Relaxed structures from a DFT study of a free-standing (11-20) film of 8 cation layers cut from wurtzite (P63mc) GaN; bare

They can include metastable forms, forms that only their symmetry keeps from distorting, and reference structures, such as a clean host or a free molecule. Many lattices were held, and may come from another functional. Learned potentials proposed many of the starting structures, and made any amorphous part.

A film (16 Ga and 16 N atoms), relaxed in r2SCAN+rVV10:
32
Lattice="5.1883 0 0 0 5.516 0 0 0 25.2" pbc="T T F"
N 1.937 1.824 7.016
N 4.531 3.694 7.016
Ga 0.122 2.023 7.234
Ga 2.716 3.495 7.234
Ga 2.592 0.905 8.569
N 4.542 0.919 8.611
N 1.948 4.599 8.611
Ga 5.186 4.613 8.569
Ga 0.005 1.845 10.227
N 1.961 1.83 10.207
Ga 2.599 3.672 10.227
N 4.555 3.688 10.207
Ga 2.597 0.919 11.798
N 4.551 0.921 11.806
Ga 0.003 4.598 11.798
N 1.957 4.596 11.806
Ga 0.002 1.84 13.402
N 1.956 1.839 13.394
Ga 2.597 3.677 13.402
N 4.55 3.679 13.394
Ga 2.599 0.914 14.973
N 4.554 0.929 14.993
Ga 0.004 4.603 14.973
N 1.96 4.588 14.993
N 1.946 1.841 16.589
Ga 5.184 1.855 16.631
Ga 2.59 3.663 16.631
N 4.54 3.677 16.589
Ga 2.714 0.737 17.967
Ga 0.12 4.78 17.967
N 4.529 0.936 18.184
N 1.935 4.582 18.184
